Relaxed structures: Im-3m Fe(111) on F-43m BAs(111)A

3 cells of Fe(111) on 4 of BAs(111)A, with [11-2] along [10-1]; the film is strained by −3.3% and −3.3% in the plane and +3.7% along its normal. The learned potential PET-MAD placed the film on the substrate, for up to three pairs of terminations. DFT then relaxed up to 6 Å on each side of the interface, with the rest of the substrate held and the rest of the film rigid, and the same atoms of each slab alone.

The interface (As32B32Fe42), relaxed in r2SCAN+rVV10:
106
Lattice="6.7606 0 0 3.3803 5.8548 0 0 0 46.08" pbc="T T F"
B 6.76 1.955 6.578
As 3.384 3.907 7.047
As 1.657 1.001 7.332
As 5.11 0.999 7.327
As 6.763 3.866 7.335
B 3.383 2.045 7.929
B 4.994 4.835 7.929
B 8.534 4.835 7.928
B 6.766 1.957 8.332
As 3.384 1.963 10.06
As 5.066 4.878 10.061
As 8.46 4.877 10.061
As 6.762 1.953 10.27
B 3.382 0.001 10.762
B 1.716 2.942 10.808
B 5.048 2.944 10.808
B 3.382 5.826 10.808
As 0 0 12.865
As 3.38 0 12.865
As 1.69 2.927 12.865
As 5.07 2.927 12.865
B 1.69 0.976 13.555
B 5.07 0.976 13.555
B 3.38 3.903 13.555
B 6.761 3.903 13.555
As 1.69 0.976 15.625
As 5.07 0.976 15.625
As 3.38 3.903 15.625
As 6.761 3.903 15.625
B 3.38 1.952 16.315
B 6.761 1.952 16.315
B 5.07 4.879 16.315
B 8.451 4.879 16.315
As 3.38 1.952 18.385
As 6.761 1.952 18.385
As 5.07 4.879 18.385
As 8.451 4.879 18.385
B 0 0 19.075
B 3.38 0 19.075
B 1.69 2.927 19.075
B 5.07 2.927 19.075
As 0 0 21.145
As 3.38 0 21.145
As 1.69 2.927 21.145
As 5.07 2.927 21.145
B 1.69 0.976 21.835
B 5.07 0.976 21.835
B 3.38 3.903 21.835
B 6.761 3.903 21.835
As 1.662 0.95 23.916
As 5.087 0.953 23.893
As 3.386 3.916 23.901
As 6.744 3.885 23.956
B 3.381 1.929 24.461
B 8.44 4.866 24.603
B 6.743 1.93 24.66
B 5.073 4.872 24.688
As 3.384 1.984 26.442
As 8.542 4.756 26.686
As 6.782 1.805 26.793
As 4.982 4.844 26.834
B 1.766 2.788 27.4
B 4.913 2.905 27.534
Fe 6.743 3.826 28.233
B 7.746 5.819 28.236
Fe 10.071 5.736 28.258
Fe 3.344 1.77 28.606
Fe 5.609 1.75 29.205
Fe 5.617 5.688 29.181
Fe 2.203 3.799 29.255
Fe 1.105 1.795 29.981
Fe 4.477 3.739 29.955
Fe 7.849 5.704 30.191
Fe 6.72 3.727 30.853
Fe 3.379 5.694 30.856
Fe 3.345 1.814 30.955
Fe 5.622 1.79 31.732
Fe 2.224 3.751 31.745
Fe 5.596 5.683 31.726
Fe 1.1 1.787 32.586
Fe 4.485 3.742 32.58
Fe 7.86 5.692 32.612
Fe 3.355 1.79 33.447
Fe 6.733 3.734 33.434
Fe 3.36 5.687 33.435
Fe 5.61 1.784 34.267
Fe 2.23 3.736 34.267
Fe 5.61 5.687 34.267
Fe 1.103 1.784 35.122
Fe 4.483 3.736 35.122
Fe 7.864 5.687 35.122
Fe 3.357 1.784 35.976
Fe 6.737 3.736 35.976
Fe 3.357 5.687 35.976
Fe 5.61 1.784 36.83
Fe 2.23 3.736 36.83
Fe 5.61 5.687 36.83
Fe 1.103 1.784 37.685
Fe 4.483 3.736 37.685
Fe 7.864 5.687 37.685
Fe 3.357 1.784 38.539
Fe 6.737 3.736 38.539
Fe 3.357 5.687 38.539
Fe 5.61 1.784 39.393
Fe 2.23 3.736 39.393
Fe 5.61 5.687 39.393

The strained slab of Im-3m Fe(111) alone (Fe42), relaxed in r2SCAN+rVV10:
42
Lattice="6.7606 0 0 3.3803 5.8548 0 0 0 25.6" pbc="T T F"
Fe 3.341 1.783 7.373
Fe 6.721 3.735 7.373
Fe 3.341 5.686 7.373
Fe 5.595 1.782 8.22
Fe 2.215 3.733 8.22
Fe 5.596 5.685 8.22
Fe 1.089 1.781 8.907
Fe 4.469 3.733 8.907
Fe 7.849 5.684 8.907
Fe 3.342 1.782 9.862
Fe 6.722 3.733 9.862
Fe 3.342 5.685 9.862
Fe 5.596 1.78 10.703
Fe 2.216 3.732 10.703
Fe 5.596 5.684 10.703
Fe 1.089 1.78 11.542
Fe 4.47 3.731 11.542
Fe 7.85 5.683 11.542
Fe 3.343 1.779 12.409
Fe 6.724 3.731 12.409
Fe 3.343 5.682 12.409
Fe 5.598 1.777 13.227
Fe 2.217 3.729 13.227
Fe 5.598 5.681 13.227
Fe 1.091 1.777 14.082
Fe 4.471 3.729 14.082
Fe 7.851 5.681 14.082
Fe 3.344 1.777 14.936
Fe 6.725 3.729 14.936
Fe 3.344 5.681 14.936
Fe 5.598 1.777 15.79
Fe 2.217 3.729 15.79
Fe 5.598 5.681 15.79
Fe 1.091 1.777 16.644
Fe 4.471 3.729 16.644
Fe 7.851 5.681 16.644
Fe 3.344 1.777 17.499
Fe 6.725 3.729 17.499
Fe 3.344 5.681 17.499
Fe 5.598 1.777 18.353
Fe 2.217 3.729 18.353
Fe 5.598 5.681 18.353
